Relaxed surfaces of BaBi2Te2O12 (P-3)

Miller indices refer to the conventional cell with roughly a = 5.3 Å, c = 10.4 Å. A slab's termination, or an adsorbate's site, needn't be the most stable one. Unless it was free, the lattice is the bulk crystal's, which may come from another functional.

A (0001) slab (1 Ba, 2 Bi, 12 O and 2 Te atoms), relaxed in r2SCAN+rVV10:
17
Lattice="5.395 0 0 -2.6975 4.6722 0 0 0 23.6254" pbc="T T F"
O -0.87 1.784 7.879
O 1.587 3.027 7.879
O -0.717 4.533 7.879
Bi 2.698 1.557 8.841
Te 0 3.115 8.969
O 0.987 1.873 10.119
O -1.569 2.881 10.119
O 0.582 4.59 10.119
Ba 0 0 11.813
O 2.115 0.082 13.506
O 4.266 1.791 13.506
O 1.711 2.799 13.506
Te 2.698 1.557 14.657
Bi 0 3.115 14.784
O 3.415 0.139 15.746
O 1.11 1.645 15.746
O 3.567 2.888 15.746

A (0001) slab (2 Ba, 4 Bi, 24 O and 4 Te atoms), relaxed in r2SCAN+rVV10 with the first 18 atoms held:
34
Lattice="5.395 0 0 -2.6975 4.6722 0 0 0 34.045" pbc="T T F"
Ba 0 0 11.813
O 2.127 0.069 13.494
O 4.271 1.807 13.494
O 1.694 2.795 13.494
Te 2.698 1.557 14.621
Bi 0 3.115 14.806
O 3.438 0.156 15.725
O 1.113 1.617 15.725
O 3.541 2.9 15.725
O -0.844 1.772 18.32
O 1.584 3.055 18.32
O -0.741 4.517 18.32
Bi 2.698 1.557 19.239
Te 0 3.115 19.424
O 1.003 1.877 20.551
O -1.574 2.865 20.551
O 0.571 4.603 20.551
Ba 0 0 22.232
O -0.87 1.784 7.879
O 1.587 3.027 7.879
O -0.717 4.533 7.879
Bi 2.698 1.557 8.841
Te 0 3.115 8.969
O 0.987 1.873 10.119
O -1.569 2.881 10.119
O 0.582 4.59 10.119
O 2.115 0.082 23.926
O 4.266 1.791 23.926
O 1.711 2.799 23.926
Te 2.698 1.557 25.076
Bi 0 3.115 25.204
O 3.415 0.139 26.166
O 1.11 1.645 26.166
O 3.567 2.888 26.166
